Relaxed structures: P4/mmm TaRu(110) on P63/mmc WSe2(0001)

4 cells of TaRu(110) on 6 of WSe2(0001), with [001] along [11-20]; the film is strained by −0.4% and −2.3% in the plane and +2.2% along its normal. The learned potential PET-MAD placed the film on the substrate, for up to three pairs of terminations. DFT then relaxed up to 6 Å on each side of the interface, with the rest of the substrate held and the rest of the film rigid, and the same atoms of each slab alone.

The interface (24 Ru, 48 Se, 24 Ta and 24 W atoms), relaxed in r2SCAN+rVV10:
120
Lattice="3.2993 0 0 0 17.1438 0 0 0 50.4" pbc="T T F"
Se 1.656 0.946 6.807
Se 0.006 3.803 6.807
Se 1.656 6.66 6.807
Se 0.006 9.517 6.807
Se 1.656 12.375 6.807
Se 0.006 15.232 6.807
W 0.004 1.898 8.47
W 1.653 4.755 8.47
W 0.004 7.613 8.47
W 1.653 10.47 8.47
W 0.004 13.327 8.47
W 1.653 16.185 8.47
Se 1.653 0.945 10.131
Se 0.004 3.802 10.131
Se 1.653 6.66 10.131
Se 0.004 9.517 10.131
Se 1.653 12.374 10.131
Se 0.004 15.232 10.131
Se 0 1.905 13.447
Se 1.65 4.762 13.447
Se 0 7.619 13.447
Se 1.65 10.477 13.447
Se 0 13.334 13.447
Se 1.65 16.191 13.447
W 1.65 0.952 15.113
W 0 3.81 15.113
W 1.65 6.667 15.113
W 0 9.524 15.113
W 1.65 12.382 15.113
W 0 15.239 15.113
Se 0 1.905 16.779
Se 1.65 4.762 16.779
Se 0 7.619 16.779
Se 1.65 10.477 16.779
Se 0 13.334 16.779
Se 1.65 16.191 16.779
Se 1.65 0.952 19.988
Se 0 3.81 19.988
Se 1.65 6.667 19.988
Se 0 9.524 19.988
Se 1.65 12.382 19.988
Se 0 15.239 19.988
W 0 1.905 21.654
W 1.65 4.762 21.654
W 0 7.619 21.654
W 1.65 10.477 21.654
W 0 13.334 21.654
W 1.65 16.191 21.654
Se 1.65 0.952 23.321
Se 0 3.81 23.321
Se 1.65 6.667 23.321
Se 0 9.524 23.321
Se 1.65 12.382 23.321
Se 0 15.239 23.321
Se 1.565 4.747 26.531
Se 0.04 13.319 26.532
Se 3.227 1.9 26.592
Se 3.219 7.622 26.574
Se 1.675 10.472 26.592
Se 1.684 16.194 26.574
W 3.214 3.836 28.22
W 1.547 6.623 28.211
W 1.689 12.408 28.221
W 0.056 15.195 28.211
W 1.583 0.951 28.254
W 0.019 9.522 28.254
Se 3.196 1.925 29.929
Se 1.539 4.756 29.937
Se 3.193 7.574 29.906
Se 1.704 10.497 29.928
Se 0.065 13.328 29.937
Se 1.708 16.146 29.906
Ta 2.579 6.957 32.437
Ta 2.303 15.53 32.439
Ta 2.555 2.555 32.459
Ta 2.327 11.125 32.46
Ru 0.92 4.744 32.67
Ru 0.658 13.316 32.666
Ru 0.766 0.458 32.805
Ru 0.813 9.028 32.806
Ta 2.501 4.758 34.686
Ta 2.377 13.331 34.686
Ta 2.431 0.469 34.791
Ru 0.814 2.623 34.783
Ru 0.822 6.889 34.794
Ta 2.447 9.041 34.792
Ru 0.765 11.196 34.782
Ru 0.758 15.46 34.794
Ru 0.78 0.47 36.992
Ta 2.456 2.632 36.964
Ru 0.823 4.757 36.956
Ta 2.461 6.881 36.965
Ru 0.793 9.042 36.992
Ta 2.417 11.205 36.963
Ru 0.75 13.329 36.956
Ta 2.413 15.452 36.965
Ta 2.437 0.469 39.149
Ta 2.437 4.755 39.149
Ta 2.437 9.041 39.149
Ta 2.437 13.326 39.149
Ru 0.787 2.614 39.172
Ru 0.787 6.9 39.172
Ru 0.787 11.186 39.172
Ru 0.787 15.472 39.172
Ru 0.781 0.469 41.329
Ru 0.781 4.755 41.329
Ru 0.781 9.041 41.329
Ru 0.781 13.327 41.329
Ta 2.436 2.613 41.418
Ta 2.436 6.899 41.418
Ta 2.436 11.185 41.418
Ta 2.436 15.471 41.418
Ru 0.795 2.612 43.423
Ru 0.795 6.898 43.423
Ru 0.795 11.184 43.423
Ru 0.795 15.47 43.423
Ta 2.443 0.47 43.644
Ta 2.443 4.756 43.644
Ta 2.443 9.042 43.644
Ta 2.443 13.328 43.644

The strained slab of P4/mmm TaRu(110) alone (24 Ru and 24 Ta atoms), relaxed in r2SCAN+rVV10:
48
Lattice="3.2993 0 0 0 17.1438 0 0 0 25.6" pbc="T T F"
Ta 2.425 2.616 7.201
Ta 2.425 6.902 7.201
Ta 2.425 11.188 7.201
Ta 2.425 15.474 7.201
Ru 0.778 0.474 7.476
Ru 0.778 4.76 7.476
Ru 0.778 9.046 7.476
Ru 0.778 13.331 7.476
Ta 2.425 0.473 9.471
Ru 0.774 2.616 9.517
Ta 2.425 4.759 9.471
Ru 0.774 6.902 9.517
Ta 2.425 9.045 9.471
Ru 0.774 11.188 9.517
Ta 2.425 13.331 9.471
Ru 0.774 15.474 9.517
Ru 0.773 0.473 11.707
Ta 2.423 2.616 11.702
Ru 0.773 4.759 11.707
Ta 2.423 6.902 11.702
Ru 0.773 9.045 11.707
Ta 2.423 11.188 11.702
Ru 0.773 13.331 11.707
Ta 2.423 15.474 11.702
Ta 2.424 0.472 13.881
Ru 0.773 2.617 13.904
Ta 2.424 4.758 13.881
Ru 0.773 6.903 13.904
Ta 2.424 9.044 13.881
Ru 0.773 11.189 13.904
Ta 2.424 13.33 13.881
Ru 0.773 15.475 13.904
Ru 0.768 0.473 16.061
Ru 0.768 4.759 16.061
Ru 0.768 9.045 16.061
Ru 0.768 13.331 16.061
Ta 2.422 2.616 16.151
Ta 2.422 6.902 16.151
Ta 2.422 11.188 16.151
Ta 2.422 15.474 16.151
Ru 0.781 2.616 18.155
Ru 0.781 6.902 18.155
Ru 0.781 11.188 18.155
Ru 0.781 15.474 18.155
Ta 2.429 0.474 18.376
Ta 2.429 4.76 18.376
Ta 2.429 9.046 18.376
Ta 2.429 13.332 18.376
